Relaxed point defects in BC39AsSi39 (P1)

Each is one defect in a periodic cell, named by the atoms that it adds and removes. Nearby atoms may have rearranged, and its site needn't be the most stable one. Unless it was free, the lattice is the bulk crystal's, which may come from another functional.

One Si vacancy (As2B2C78Si77), relaxed in r2SCAN:
159
Lattice="-4.6661 10.1021 0.0005 2.9171 -15.1522 -10.1052 -5.2493 -15.1541 10.103" pbc="T T T"
Si 0 -9.436 -9.476
C 0.591 -12.462 -7.587
C -0.001 -9.424 -7.583
C -2.913 -8.424 -7.577
C 1.17 -15.502 -7.531
C -0.591 -6.407 -7.527
Si -1.154 -12.804 -6.958
Si 1.163 -10.774 -6.963
Si -1.744 -9.769 -6.95
Si -2.895 -3.695 -6.987
Si -0.577 -15.83 -6.936
Si 0.581 -7.744 -6.932
Si -2.333 -6.742 -6.912
C -1.157 -12.806 -5.06
C 1.159 -10.778 -5.07
C -0.011 -4.706 -5.071
C -2.903 -3.705 -5.073
C 0.001 -18.857 -5.047
C -0.585 -15.832 -5.037
C -4.079 -11.777 -5.044
C -1.742 -9.766 -5.047
C 0.592 -7.75 -5.03
C -2.33 -6.739 -5.03
Si -0.598 -20.54 -4.452
Si -2.32 -11.458 -4.454
Si -1.754 -0.34 -4.47
Si -1.167 -17.513 -4.415
Si -1.748 -14.483 -4.422
Si -4.667 -13.464 -4.423
Si 0.593 -12.464 -4.442
Si 0.01 -9.432 -4.418
Si -2.91 -8.416 -4.443
Si -0.576 -6.396 -4.426
Si -3.497 -5.385 -4.429
Si -1.167 -3.37 -4.436
C -0.642 -20.543 -2.566
C -2.297 -11.484 -2.567
C -2.895 -8.379 -2.56
C -1.789 -0.36 -2.601
C -3.534 -19.521 -2.514
C -1.169 -17.515 -2.521
C -4.089 -16.492 -2.522
C -1.747 -14.482 -2.528
C -4.67 -13.454 -2.525
C 0.017 -9.435 -2.519
C -0.569 -6.398 -2.531
C -3.494 -5.386 -2.533
C -1.166 -3.377 -2.542
C -4.076 -2.367 -2.543
C -2.307 2.686 -2.506
Si -1.198 -22.232 -1.887
Si -4.118 -21.209 -1.889
Si -1.792 -19.181 -1.88
Si -4.704 -18.16 -1.869
Si -2.337 -16.165 -1.893
Si -5.251 -15.139 -1.894
Si -2.917 -13.15 -1.886
Si -0.552 -11.121 -1.887
As -3.505 -10.105 -1.897
Si -1.132 -8.079 -1.884
Si -4.089 -7.056 -1.885
Si -1.743 -5.06 -1.896
Si -4.662 -4.044 -1.894
Si -2.328 -2.039 -1.905
Si -2.887 0.996 -1.884
Si -3.482 4.032 -1.889
Si -4.09 7.056 -1.904
C -3.517 -24.252 -0.003
C -4.232 -21.184 0.01
C -1.84 -19.186 0.009
C -2.343 -16.178 0.002
C -5.25 -15.128 0.003
C -2.914 -13.154 0.005
C -5.908 -12.121 0.006
B -3.517 -10.106 0.049
C -1.102 -8.087 0.008
C -4.084 -7.056 0.006
C -1.741 -5.085 0.005
C -4.662 -4.042 0.005
C -2.307 -2.059 -0.006
C -5.205 -1.029 0.004
C -2.78 0.948 0.014
C -3.454 4.015 0.009
C -4.104 7.045 -0.005
C -2.799 -27.347 0.055
C -4.826 -18.167 0.057
Si -2.322 -25.579 0.629
Si -2.996 -22.548 0.629
Si -3.603 -19.509 0.638
Si -4.1 -16.483 0.63
Si -1.753 -14.491 0.627
Si -4.683 -13.443 0.624
Si -5.842 -7.423 0.626
Si -3.5 -5.391 0.631
Si -1.168 -3.409 0.625
Si -4.059 -2.364 0.632
Si -4.598 0.643 0.631
Si -2.256 2.657 0.636
Si -5.212 3.688 0.631
Si -6.032 -21.552 0.708
Si -2.298 -11.479 0.653
Si -5.329 -10.436 0.653
Si -2.883 -8.389 0.653
Si -1.582 -0.459 0.707
B -6.285 -18.11 0.78
C -6.411 -18.491 2.376
C -2.937 -22.551 2.52
C -3.515 -19.528 2.522
C -4.081 -16.488 2.516
C -7.001 -15.474 2.516
C -4.671 -13.454 2.515
C -2.315 -11.46 2.547
C -5.278 -10.434 2.547
C -2.905 -8.405 2.55
C -5.833 -7.41 2.517
C -3.499 -5.389 2.527
C -6.413 -4.376 2.519
C -4.073 -2.361 2.529
C -4.65 0.665 2.523
C -5.239 3.7 2.526
Si -5.265 -19.846 3.119
Si -2.918 -17.848 3.14
Si -5.833 -16.826 3.127
Si -3.499 -14.804 3.141
Si -6.423 -13.789 3.141
Si -4.082 -11.768 3.145
Si -5.256 -5.726 3.15
Si -7.017 -10.771 3.165
Si -4.666 -8.754 3.156
Si -2.326 -6.732 3.161
Si -2.914 -3.708 3.156
Si -5.825 -2.698 3.167
Si -6.408 0.336 3.155
C -5.838 -16.846 5.022
C -3.504 -14.813 5.037
C -6.419 -13.802 5.038
C -4.081 -11.77 5.039
C -7.582 -7.751 5.034
C -7.008 -10.777 5.064
C -4.669 -8.748 5.062
C -5.265 -5.722 5.052
C -5.831 -2.697 5.068
C -6.413 0.34 5.062
Si -4.086 -16.506 5.633
Si -4.666 -13.455 5.635
Si -7.573 -12.461 5.694
Si -5.253 -10.436 5.681
Si -8.175 -9.428 5.669
Si -5.844 -7.406 5.678
Si -6.431 -4.373 5.687
Si -7.002 -1.345 5.682
C -4.653 -13.415 7.495
C -8.737 -6.44 7.503
C -5.249 -10.433 7.581
C -8.169 -9.436 7.565
C -5.856 -7.4 7.577
Si -5.799 -12.122 8.236
Si -6.427 -9.092 8.204
As -5.246 -15.133 8.263
